Relaxed structures: amorphous SiO2/HfO2 with an oxide layer of 50% Tm and 50% W

Each slab has the added oxide between SiO2 below and HfO2 above. Learned potentials melted, quenched and relaxed it. DFT then relaxed only its middle, for up to 12 steps.

A slab (Hf24O114Si24Tm4W4), relaxed in r2SCAN:
170
Lattice="10.5 0 0 0 10.5 0 0 0 30" pbc="T T F"
O 8.393 4.509 5.242
O 8.244 7.063 5.232
O 7.973 9.884 5.316
O 0.347 5.81 5.453
O 7.394 2.097 5.584
O 5.726 4.216 5.717
O 3.001 4.612 5.746
Si 9.213 5.822 5.768
O 9.852 1.128 5.92
Si 7.237 3.66 6.02
Si 8.248 0.815 6.092
Si 8.273 8.459 6.073
O 0.649 3.451 6.163
Si 1.443 4.853 6.256
O 4.195 2.248 6.353
Si 4.308 3.884 6.44
O 9.821 8.393 6.51
Si 0.405 1.994 6.8
O 1.873 1.411 7.051
O 1.326 9.439 7.32
Si 3.43 1.327 7.441
O 9.158 5.789 7.395
O 7.431 8.527 7.489
O 3.8 10.243 7.545
O 7.784 0.582 7.646
O 7.485 3.846 7.633
O 1.698 5.361 7.787
Si 0.031 8.687 7.913
O 4.382 4.26 8.044
O 3.086 7.684 8.107
O 10.147 2.132 8.196
Si 2.68 9.255 8.168
Si 8.338 4.94 8.491
Si 7.905 9.722 8.527
Si 1.965 6.646 8.726
O 0.535 7.417 8.783
O 3.798 1.893 8.913
O 9.495 9.501 8.857
O 6.138 2.777 9.264
Si 4.645 3.261 9.308
O 9.406 4.159 9.542
O 7.446 5.84 9.537
Si 9.857 2.577 9.675
O 2.316 9.631 9.699
O 6.916 9.841 9.797
O 2.398 6.097 10.154
O 8.772 1.649 10.329
Tm 6.792 1.463 10.584
O 0.609 2.579 10.799
O 4.407 3.797 10.856
Si 7.47 6.307 11.139
O 7.894 7.904 11.183
Si 1.768 9.461 11.21
Si 6.901 9.142 11.332
O 0.543 10.493 11.471
O 1.312 7.974 11.579
O 5.38 8.66 11.553
Si 2.104 6.545 11.697
O 8.533 5.488 11.93
O 6.044 6.258 11.973
Si 0.589 1.47 12.117
Tm 10.1 4.278 12.11
O 3.013 9.877 12.149
O 4.44 1.651 12.224
O 6.656 2.85 12.2
Si 5.051 3.207 12.277
O 7.212 10.411 12.264
O 1.255 5.441 12.438
O 3.526 6.836 12.388
Si 5.005 7.394 12.526
O 9.821 2.064 12.901
Si 3.38 0.702 12.98
O 1.958 1.548 13.042
O 4.656 4.041 13.61
Tm 7.846 1.401 13.681
O 5.103 8.011 14.052
O 9.791 4.312 14.202
O 4.151 0.058 14.29
O 9.354 10.191 14.257
O 5.974 2.132 14.624
Si 4.256 9.047 14.984
O 6.97 4.811 15.058
O 0.862 6.748 15.195
O 2.782 8.569 15.326
W 5.57 3.917 15.36
W 0.146 5.14 15.492
O 7.41 0.535 15.711
O 7.777 8.332 15.691
W 8.761 9.713 15.841
O 3.683 2 16.094
O 1.41 4.097 16.196
O 4.466 5.053 16.343
Hf 5.496 1.086 16.353
O 4.952 9.448 16.423
O 9.388 5.431 16.666
O 10.28 8.878 16.673
Hf 1.614 7.923 16.759
O 6.017 2.941 16.933
O 0.238 1.828 16.97
Hf 2.28 2.494 17.273
O 8.895 0.205 17.712
O 3.417 7.502 17.985
O 8.555 3.454 18.23
O 1.152 6.525 18.206
Hf 4.431 5.549 18.32
O 5.85 0.226 18.396
W 9.68 1.998 18.429
O 1.48 9.136 18.436
O 2.715 1.023 18.543
O 3.045 3.855 18.57
O 5.932 7.19 18.573
Hf 4.849 8.889 18.585
Tm 9.832 5.421 18.743
O 9.021 7.471 18.762
Hf 9.945 9.263 18.802
O 0.386 3.363 19.12
O 5.823 4.584 19.182
O 0.032 0.753 19.601
O 8.198 1.688 19.736
Hf 2.119 7.46 19.84
Hf 7.22 3.571 20.026
Hf 7.428 7.361 20.02
O 3.387 5.827 20.111
O 3.418 9.141 20.107
Hf 1.999 0.255 20.154
Hf 6.734 0.393 20.198
O 8.266 5.367 20.168
Hf 2.035 4.006 20.309
O 8.451 9.42 20.32
O 5.982 8.966 20.403
O 5.741 2.124 20.532
O 0.603 8.931 20.637
O 0.806 5.798 20.651
O 1.78 2.108 20.921
O 6.399 6.48 21.589
O 8.794 7.4 21.807
O 8.277 3.314 21.934
O 3.149 3.835 22.083
O 3.166 0.455 22.243
O 5.779 0.453 22.192
O 8.486 0.557 22.22
O 5.677 3.9 22.201
O 3.216 7.305 22.207
Hf 9.574 9.365 22.157
O 0.394 3.928 22.426
Hf 10.225 5.924 22.408
Hf 4.656 2.181 22.578
Hf 4.762 5.715 22.608
Hf 9.824 2.126 22.685
O 0.466 0.269 22.75
Hf 4.563 9.394 22.921
O 0.488 7.872 22.956
Hf 7.337 7.136 23.28
O 5.362 7.663 23.41
Hf 7.248 3.828 23.604
O 8.641 5.561 23.616
Hf 1.942 3.93 23.728
O 8.076 9.036 23.719
Hf 7.116 0.515 23.757
Hf 2.042 0.651 23.889
Hf 2.182 7.277 23.865
O 3.289 2.252 24.119
O 6.01 2.267 24.087
O 3.367 5.543 24.127
O 6.211 5.502 24.106
O 8.485 2.184 24.238
O 0.913 5.686 24.169
O 0.811 2.26 24.291
O 2.743 9.232 24.314
O 5.5 10.072 24.496

A slab (Hf24O114Si24Tm4W4), relaxed in r2SCAN:
170
Lattice="10.5 0 0 0 10.5 0 0 0 30" pbc="T T F"
O 4.413 2.258 5.322
O 3.94 5.146 5.372
O 2.058 3.404 5.511
O 4.41 7.723 5.626
O 5.436 10.142 5.713
O 2.868 0.084 5.783
O 1.858 6.798 5.781
O 9.622 7.086 5.83
Si 3.628 3.621 5.856
O 0.536 1.276 6.019
O 7.02 7.79 5.988
Si 4.308 0.776 6.071
Si 3.434 6.524 6.108
O 0.703 9.109 6.2
Si 5.616 8.594 6.277
Si 0.883 2.815 6.44
O 10.113 3.799 6.351
O 7.891 5.193 6.461
Si 0.564 7.515 6.458
Si 1.424 10.497 6.519
Si 8.194 6.815 6.581
Si 8.693 3.921 7.125
O 8.135 2.381 7.173
O 3.928 3.719 7.445
O 4.317 1.161 7.662
O 3.536 6.479 7.718
O 5.439 8.671 7.894
O 1.507 2.741 7.956
O 1.609 0.13 8.141
O 0.491 7.145 8.054
O 6.822 0.281 8.19
O 8.406 7.182 8.162
Si 4.563 2.6 8.399
Si 7.302 1.797 8.457
O 6.127 2.892 8.497
O 8.848 4.271 8.685
Si 1.221 1.483 8.943
Si 6.03 9.64 9.044
Si 9.74 7.282 9.101
O 10.133 1.59 9.166
Si 3.473 6.403 9.349
O 9.834 8.739 9.809
O 4.104 2.715 9.898
O 2.498 5.218 9.915
O 2.797 7.784 9.943
O 7.784 1.653 10.003
O 7.108 8.95 10.019
O 4.846 10.186 10.015
O 4.946 6.138 10.065
Si 8.771 4.712 10.213
O 9.617 6.113 10.23
O 1.891 1.608 10.417
Si 9.291 1.733 10.523
O 7.284 4.997 10.732
Si 3.206 2.286 11.137
O 9.284 3.315 11.107
Si 5.991 5.839 11.301
Si 9.985 9.328 11.319
O 9.816 0.485 11.43
Si 2.134 5.052 11.515
Si 2.412 8.029 11.527
Si 7.109 8.724 11.622
Si 4.602 10.184 11.632
O 0.942 8.761 11.771
O 0.638 4.808 11.9
O 6.567 7.249 11.872
O 3.989 1.152 12.012
O 2.904 3.635 11.974
O 3.548 9.049 12.075
O 2.557 6.527 12.177
O 8.651 8.844 12.159
O 6.071 9.815 12.29
O 5.421 5.107 12.607
Tm 9.867 3.954 13.289
O 9.058 2.063 14.203
O 7.766 4.413 14.197
O 9.753 5.983 14.173
O 1.18 3.476 14.322
O 2.036 8.533 14.46
Hf 5.535 5.228 14.61
O 4.176 3.64 14.778
O 7.014 6.863 14.788
O 4.133 6.61 15.023
O 2.519 1.099 15.081
W 2.591 2.868 15.193
W 8.445 5.717 15.329
O 7.077 0.443 15.453
W 8.62 1.294 15.736
W 2.682 7.526 15.715
Tm 7.514 8.782 15.832
O 9.453 10.126 15.761
O 1.746 6.032 16.259
Tm 1.053 10.415 16.342
O 6.455 4.7 16.364
O 8.899 7.242 16.497
O 9.577 4.837 16.582
O 10.324 1.806 16.715
O 0.911 8.35 16.792
O 2.298 3.145 16.898
O 3.426 8.66 16.909
O 7.957 2.458 17.078
O 6.192 8.3 17.217
Hf 0.158 6.678 17.474
Hf 9.793 3.296 18.047
Hf 6.362 3.595 18.104
O 1.566 0.036 18.423
O 4.745 2.413 18.368
O 4.858 4.959 18.646
O 7.899 10.024 18.639
O 0.87 4.575 18.662
Tm 3.065 3.702 18.83
O 8.161 4.342 18.816
O 4.62 10.235 18.838
Hf 2.887 8.966 18.929
Hf 6.228 8.881 19.029
O 1.725 7.279 19.086
O 9.751 6.743 19.315
O 9.955 1.966 19.557
O 4.376 7.83 19.652
O 6.758 2.088 19.786
O 6.786 7.164 19.981
Hf 4.882 1.208 20.084
Hf 8.242 0.692 20.169
O 2.857 2.062 20.199
Hf 1.158 0.809 20.264
Hf 8.209 5.753 20.273
Hf 1.015 5.865 20.299
Hf 4.924 6.058 20.296
O 2.941 5.085 20.63
O 2.628 9.886 20.732
O 6.437 4.775 20.829
O 6.413 10.198 20.782
O 9.979 10.189 20.793
O 9.915 4.77 20.891
O 1.167 0.787 22.408
O 4.669 0.785 22.406
O 8.169 0.784 22.406
O 1.168 6.037 22.416
O 4.667 6.035 22.41
O 8.173 6.034 22.413
O 1.17 3.511 22.608
O 4.669 3.511 22.607
O 8.172 3.509 22.606
O 1.171 8.76 22.605
O 4.671 8.759 22.603
O 8.174 8.758 22.605
Hf 2.92 4.626 22.898
Hf 6.421 4.623 22.897
Hf 9.92 4.625 22.9
Hf 2.921 9.874 22.891
Hf 6.423 9.872 22.89
Hf 9.922 9.874 22.892
Hf 1.169 2.038 23.994
Hf 4.67 2.035 23.992
Hf 8.171 2.035 23.992
Hf 1.17 7.29 23.998
Hf 4.671 7.288 23.994
Hf 8.172 7.287 23.996
O 2.922 0.743 24.361
O 6.42 0.743 24.36
O 9.918 0.742 24.365
O 2.919 3.184 24.422
O 6.42 3.184 24.419
O 9.92 3.183 24.422
O 2.926 5.994 24.37
O 6.418 5.995 24.365
O 9.918 5.992 24.374
O 2.92 8.436 24.418
O 6.422 8.436 24.417
O 9.923 8.434 24.421

A slab (Hf24O114Si24Tm4W4), relaxed in r2SCAN:
170
Lattice="10.5 0 0 0 10.5 0 0 0 30" pbc="T T F"
O 0.461 9.756 5.176
O 0.655 1.933 5.282
O 9.621 7.134 5.371
O 3.019 0.403 5.609
O 9.746 4.379 5.675
Si 1.363 0.512 5.785
Si 9.87 8.713 5.87
O 8.379 9.39 5.859
Si 10.28 2.947 6.266
Si 9.252 5.818 6.319
O 5.738 10.232 6.289
O 7.651 5.815 6.724
O 3.642 8.702 6.727
Si 4.124 10.233 6.666
O 8.962 2.128 6.804
O 4.944 6.432 6.803
Si 7.14 9.61 6.917
O 2.16 6.698 7.266
O 0.056 8.493 7.322
O 1.25 0.537 7.402
Si 3.674 7.267 7.438
Si 6.43 6.566 7.517
O 0.745 3.134 7.582
O 6.796 8.162 7.58
O 10.139 5.967 7.675
Si 0.728 7.141 7.918
O 7.773 0.113 8.03
O 4.055 0.388 8.16
Si 8.644 1.46 8.256
Si 0.999 1.764 8.438
O 6.143 5.999 9.039
O 3.961 7.389 9.033
O 10.052 1.322 9.069
O 7.702 2.461 9.149
O 2.228 1.822 9.443
Si 3.158 0.471 9.534
O 1.119 7.35 9.478
O 2.19 9.705 9.794
Si 5.238 6.973 9.961
O 6.08 8.3 10.343
Si 1.747 8.351 10.594
Si 7.575 2.719 10.741
O 3.947 0.781 10.925
O 8.539 9.086 10.976
O 7.094 4.223 11.129
O 4.82 6.215 11.302
O 6.671 1.519 11.384
O 9.042 2.55 11.395
Si 7.163 8.405 11.544
O 3.016 8.034 11.565
O 0.53 8.431 11.649
O 0.815 3.723 11.814
O 2.486 5.646 12.053
O 7.43 6.854 12.06
Si 9.736 9.26 12.073
O 3.399 3.137 12.214
O 10.296 0.26 12.309
Si 3.566 1.522 12.311
Si 3.645 6.725 12.31
Si 7.457 5.22 12.406
Si 9.858 3.42 12.45
Si 2.184 4.175 12.504
O 6.462 9.551 12.528
Si 6.404 0.659 12.73
O 9.027 4.767 12.792
O 2.2 1.048 13.039
O 4.875 1.198 13.26
O 8.944 8.781 13.396
Si 0.651 0.935 13.508
O 6.477 4.874 13.613
O 10.288 2.395 13.698
O 4.146 6.806 13.808
O 7.285 1.213 13.958
O 1.953 4.285 14.149
O 0.32 7.853 14.794
O 0.42 0.309 14.953
Tm 5.769 6.162 15.13
O 7.819 6.944 15.128
Tm 5.863 2.391 15.17
W 9.065 8.212 15.228
O 7.876 3.384 15.345
Tm 9.01 1.311 15.405
O 4.483 4.308 15.509
W 2.741 4.686 15.761
O 8.426 9.781 15.814
O 5.628 0.166 15.991
O 2.398 6.322 16.462
Tm 1.437 8.365 16.475
O 3.294 9.433 16.53
O 2.178 3.415 16.734
O 5.446 7.752 16.675
O 6.597 5.234 17.04
O 9.727 7.857 17.031
W 7.942 3.967 17.087
W 4.983 9.505 17.142
O 9.207 2.313 17.241
O 6.372 2.466 17.155
O 9.279 5.087 17.389
O 4.528 0.361 18.53
O 6.554 9.035 18.486
O 0.795 0.492 18.709
O 4.21 5.732 18.744
O 1.146 8.253 18.665
O 0.995 5.726 18.847
Hf 9.797 6.848 18.825
Hf 5.92 6.989 18.846
O 4.12 8.299 18.841
O 4.219 2.892 18.916
O 7.819 0.777 18.959
O 0.867 2.968 18.97
O 7.709 3.465 18.966
Hf 6.088 1.863 19.119
O 7.827 6.481 19.131
Hf 9.655 1.727 19.187
Hf 2.504 1.769 19.152
Hf 2.617 6.86 19.33
Hf 7.669 9.689 20.247
Hf 0.789 9.594 20.256
O 2.636 0.235 20.445
Hf 4.319 4.342 20.355
Hf 0.813 4.355 20.404
O 9.551 8.251 20.375
Hf 4.384 9.612 20.39
Hf 7.795 4.744 20.51
O 9.652 5.539 20.545
O 5.956 5.58 20.487
O 9.581 0.201 20.594
O 5.996 0.337 20.646
O 2.548 2.919 20.837
O 6.037 3.046 20.815
O 9.551 2.999 20.815
O 2.601 5.453 20.777
O 6.032 8.211 20.78
O 2.527 8.209 20.864
O 0.796 4.109 22.473
O 4.293 4.111 22.471
O 7.795 4.112 22.471
O 0.798 9.362 22.467
O 4.296 9.361 22.469
O 7.799 9.363 22.468
O 0.795 1.583 22.667
O 4.295 1.584 22.664
O 7.798 1.586 22.665
O 0.793 6.834 22.668
O 4.296 6.834 22.666
O 7.794 6.834 22.666
Hf 2.545 2.698 22.955
Hf 6.046 2.699 22.953
Hf 9.547 2.699 22.956
Hf 2.545 7.948 22.951
Hf 6.045 7.949 22.952
Hf 9.543 7.948 22.953
Hf 0.795 0.11 24.054
Hf 4.295 0.112 24.053
Hf 7.796 0.113 24.053
Hf 0.794 5.362 24.057
Hf 4.295 5.362 24.055
Hf 7.793 5.362 24.055
O 2.545 4.066 24.428
O 6.045 4.066 24.425
O 9.546 4.067 24.428
O 2.545 9.316 24.422
O 6.048 9.318 24.423
O 9.546 9.317 24.424
O 2.546 1.257 24.481
O 6.045 1.258 24.477
O 9.545 1.259 24.482
O 2.545 6.507 24.478
O 6.045 6.508 24.48
O 9.541 6.508 24.482

A slab (Hf24O114Si24Tm4W4), relaxed in r2SCAN:
170
Lattice="10.5 0 0 0 10.5 0 0 0 30" pbc="T T F"
O 3.448 8.718 5.292
O 0.634 7.739 5.446
O 6.03 9.548 5.421
O 8.596 8.468 5.78
O 4.009 0.845 5.888
Si 2.166 7.961 6.018
Si 4.506 9.771 6.003
O 7.993 0.663 6.053
O 9.42 3.087 6.171
O 2.666 6.396 6.244
Si 7.485 9.611 6.194
O 9.349 5.873 6.263
Si 9.773 7.464 6.336
O 10.472 0.589 6.438
O 3.148 3.468 6.355
Si 9.185 1.55 6.731
Si 3.411 1.947 6.95
Si 9.834 4.478 6.977
Si 2.521 4.906 6.952
O 0.948 4.583 7.126
O 1.863 9.152 7.132
Si 1.078 0.036 7.493
O 2.069 1.305 7.609
O 4.611 9.432 7.601
O 7.209 9.273 7.757
O 10.144 7.732 7.913
O 4.399 2.02 8.248
O 8.902 1.745 8.331
O 3.348 5.159 8.309
O 9.188 4.302 8.465
Si 5.838 8.989 8.555
O 0.243 10.16 8.833
O 5.655 7.423 8.944
Si 0.056 8.522 9.267
O 1.51 7.789 9.514
O 1.149 4.907 9.789
Si 2.732 4.873 9.766
Si 9.297 1.653 9.863
Si 4.14 2.117 9.897
Si 10.043 4.506 9.886
O 5.858 9.777 9.954
O 3.245 0.813 10.256
O 10.143 2.906 10.346
O 3.297 3.477 10.271
Si 5.163 6.729 10.329
O 3.432 6.278 10.511
O 9.641 8.418 10.53
O 6.109 5.471 10.644
O 9.351 5.562 10.796
O 8.631 0.711 10.857
O 5.35 2.235 11.012
Si 2.117 7.503 10.979
O 2.793 8.896 11.336
O 5.181 7.781 11.508
Si 5.823 9.287 11.533
Si 3.227 10.402 11.602
Si 6.731 5.062 12.118
O 1.218 6.828 12.053
O 7.956 3.999 12.168
Tm 9.602 7.12 12.213
O 4.738 10.301 12.191
O 7.194 9.207 12.266
Si 5.427 2.608 12.641
O 2.26 0.589 12.682
O 5.502 4.232 12.794
Tm 8.476 0.173 12.962
O 7.236 6.338 12.97
O 6.86 2.032 13.288
O 9.49 2.062 13.268
O 9.807 9.086 13.29
O 4.121 2.199 13.48
Si 8.247 3.057 13.465
Si 2.934 1.229 14.021
O 5.423 8.614 14.435
O 9.816 6.904 14.607
Hf 6.599 7.016 14.805
O 3.612 0.004 14.869
O 8.581 3.711 14.887
O 1.818 1.76 15.011
W 9.862 8.615 15.101
O 8.991 0.162 15.244
O 1.016 9.159 15.415
Tm 10.213 2.041 15.463
O 4.933 6.3 15.546
O 7.813 8.478 15.473
Si 4.832 9.609 15.504
O 2.231 6.861 15.607
O 5.689 3.186 15.855
O 5.997 0.212 16
O 7.218 5.6 16.211
O 0.429 4.97 16.45
O 3.259 4.502 16.729
Tm 2.199 10.471 16.747
O 4.117 8.967 16.808
Hf 8.967 4.744 16.865
W 2.018 5.809 16.907
Hf 5.286 5.116 17
Hf 7.928 10.027 16.99
O 0.326 0.857 17.113
W 5.557 1.925 17.088
O 9.584 8.619 17.073
O 3.872 1.438 17.208
O 9.342 2.895 17.299
O 7.159 1.281 17.892
O 3.313 6.572 18.215
O 6.686 9.055 18.229
O 5.672 3.253 18.407
O 0.886 6.655 18.426
O 5.888 6.38 18.506
O 1.487 2.849 18.666
O 8.51 5.399 18.676
Hf 4.713 8.175 18.696
O 1.518 9.618 18.67
Hf 10.242 1.629 18.873
Hf 10.331 8.389 18.973
O 9.05 10.287 18.987
O 4.331 10.053 19.224
O 8.878 2.617 19.881
Hf 7.012 2.748 20.044
O 3.444 4.487 19.993
Hf 7.302 6.299 19.971
O 8.643 7.954 20.032
Hf 2.192 6.402 20.094
Hf 7.352 9.65 20.103
W 2.339 3.106 20.223
Hf 2.682 10.068 20.243
O 3.398 8.006 20.311
O 3.366 1.623 20.357
O 6.106 8.067 20.546
O 6.404 0.94 20.61
O 0.873 1.097 20.561
O 6.432 4.585 20.647
O 1.034 4.535 20.675
O 0.862 7.944 20.656
O 2.109 6.308 22.25
O 2.107 2.82 22.255
O 7.357 2.81 22.256
O 7.358 6.312 22.253
O 2.109 9.811 22.254
O 7.359 9.806 22.255
O 4.832 2.809 22.449
O 10.08 2.814 22.446
O 4.833 6.309 22.446
O 10.083 6.312 22.443
O 4.833 9.808 22.446
O 10.085 9.814 22.449
Hf 0.697 1.065 22.739
Hf 5.948 1.059 22.74
Hf 0.7 4.563 22.736
Hf 5.948 4.561 22.739
Hf 0.7 8.06 22.734
Hf 5.951 8.058 22.739
Hf 3.363 2.811 23.837
Hf 8.614 2.811 23.839
Hf 3.364 6.308 23.835
Hf 8.617 6.309 23.836
Hf 3.365 9.808 23.837
Hf 8.615 9.809 23.838
O 2.071 1.066 24.208
O 7.32 1.06 24.209
O 2.072 4.566 24.212
O 7.323 4.563 24.209
O 2.073 8.06 24.206
O 7.324 8.061 24.213
O 4.511 1.057 24.262
O 9.761 1.062 24.264
O 4.513 4.559 24.263
O 9.764 4.561 24.262
O 4.513 8.058 24.263
O 9.765 8.059 24.259

A slab (Hf24O114Si24Tm4W4), relaxed in r2SCAN:
170
Lattice="10.5 0 0 0 10.5 0 0 0 30" pbc="T T F"
O 6.463 9.793 5.325
O 0.962 0.732 5.378
O 8.982 10.395 5.386
O 3.79 0.089 5.607
O 9.45 2.54 5.627
O 8.366 7.775 5.563
O 7.145 3.904 5.706
O 9.337 5.275 5.936
Si 7.912 9.303 5.904
Si 9.97 1.032 5.986
O 4.889 5.607 6.009
O 4.597 8.189 6.053
Si 2.286 0.317 6.243
O 4.737 3.018 6.249
Si 5.062 9.721 6.163
Si 8.681 3.822 6.274
Si 5.747 4.28 6.441
Si 9.066 6.73 6.618
Si 4.341 6.861 6.914
O 0.046 7.358 6.948
O 1.889 9.407 6.954
O 2.49 1.681 7.116
O 2.732 6.909 7.259
Si 3.699 2.698 7.439
Si 1.471 7.931 7.512
O 7.829 9.237 7.538
O 9.979 0.842 7.602
O 5.452 10.163 7.702
O 8.748 3.639 7.894
O 8.011 6.479 7.877
O 3.157 4.156 7.979
O 6.177 4.528 7.992
O 5.326 6.929 8.224
O 0.675 4.201 8.618
Si 6.609 5.971 8.598
Si 6.807 9.943 8.592
O 4.516 2.015 8.658
O 7.727 0.705 9.08
Si 9.358 0.821 9.101
O 1.239 8.147 9.086
Si 9.717 3.727 9.169
Si 2.162 4.066 9.28
O 9.746 2.235 9.824
O 6.107 9.329 9.931
O 10.006 10.066 9.883
O 2.57 2.685 10.115
O 7.021 6.158 10.144
O 9.41 7.505 10.107
Si 4.15 2.149 10.221
O 9.241 4.825 10.245
Si 0.114 8.585 10.155
O 2.354 5.247 10.371
Si 8.585 6.241 10.711
O 4.543 0.778 10.984
O 4.981 3.353 10.964
O 3.533 8.94 11.101
Si 5.006 9.687 11.129
O 0.896 8.585 11.566
Si 2.271 5.339 11.99
Si 2.415 8.425 12.167
O 8.428 6.456 12.278
Si 4.872 4.166 12.372
O 0.715 5.049 12.431
O 2.649 6.823 12.422
O 5.735 9.147 12.44
O 7.522 1.077 12.485
O 5.472 5.61 12.496
O 8.937 3.514 12.675
O 3.262 4.249 12.715
Tm 6.588 7.29 12.911
W 7.549 2.506 13.383
O 5.834 3.221 13.408
Si 10.187 4.308 13.394
O 2.329 9.082 13.627
O 0.628 3.096 14.046
O 9.155 9.336 14.14
O 9.566 5.083 14.625
O 0.706 0.369 14.974
O 8.106 2.117 15.008
O 7.053 7.632 14.994
Tm 0.893 8.58 15.049
W 1.003 2.005 15.452
W 8.248 8.858 15.545
O 2.453 6.965 15.632
O 9.603 7.364 15.819
O 2.699 1.966 15.977
O 7.128 10.226 15.959
Si 9.43 5.764 16.101
O 4.302 8.803 16.517
O 7.979 5.383 16.707
O 4.843 5.912 16.796
O 10.449 2.247 16.863
O 9.422 9.62 16.946
Tm 3.192 0.066 16.997
O 0.198 5.373 16.986
W 3.58 7.189 16.971
O 1.632 9.132 17.02
Tm 8.275 1.16 17.058
O 6.831 2.877 17.616
Hf 6.384 4.859 17.762
O 2.365 6.713 18.339
O 1.773 0.696 18.593
Hf 0.361 9.453 18.585
O 4.423 0.431 18.747
O 7.307 7.824 18.748
O 7.003 0.386 18.76
O 4.705 3.827 18.817
O 1.841 3.896 18.819
O 4.485 7.76 18.813
O 9.665 0.733 18.856
Hf 0.559 5.599 18.945
O 10.183 7.541 18.918
O 9.774 3.909 18.983
Hf 5.688 2.09 19.171
Hf 0.6 2.323 19.248
Hf 5.913 9.145 19.276
O 7.122 5.139 19.541
O 1.976 9.124 20.045
Hf 3.248 4.06 20.326
Hf 3.166 7.352 20.325
Hf 8.595 7.653 20.26
Hf 3.027 0.398 20.379
Hf 8.356 0.508 20.431
Hf 8.444 3.997 20.433
O 7.219 2.307 20.453
O 1.873 5.749 20.572
O 1.979 2.167 20.688
O 9.736 9.358 20.68
O 4.475 2.169 20.822
O 9.542 5.798 20.77
O 7.213 9.284 20.802
O 9.746 2.216 20.887
O 4.396 5.737 20.859
O 4.472 9.297 20.856
O 3.301 0.506 22.496
O 8.554 0.512 22.482
O 3.302 3.996 22.503
O 8.554 4.008 22.482
O 3.304 7.494 22.496
O 8.556 7.506 22.48
O 0.579 0.508 22.692
O 5.825 0.508 22.68
O 0.58 4.006 22.695
O 5.827 4.006 22.686
O 0.582 7.509 22.687
O 5.828 7.504 22.676
Hf 4.707 2.256 22.982
Hf 9.963 2.258 22.974
Hf 4.709 5.754 22.981
Hf 9.965 5.758 22.97
Hf 4.711 9.254 22.973
Hf 9.966 9.258 22.971
Hf 2.047 0.504 24.083
Hf 7.295 0.509 24.065
Hf 2.045 4.003 24.087
Hf 7.298 4.009 24.067
Hf 2.046 7.503 24.081
Hf 7.298 7.508 24.062
O 8.585 2.262 24.439
O 8.586 5.762 24.434
O 3.338 9.249 24.444
O 8.585 9.259 24.432
O 3.338 2.248 24.46
O 0.895 2.255 24.511
O 6.146 2.258 24.501
O 0.894 5.758 24.507
O 3.337 5.753 24.455
O 6.147 5.761 24.501
O 0.895 9.256 24.508
O 6.147 9.258 24.495
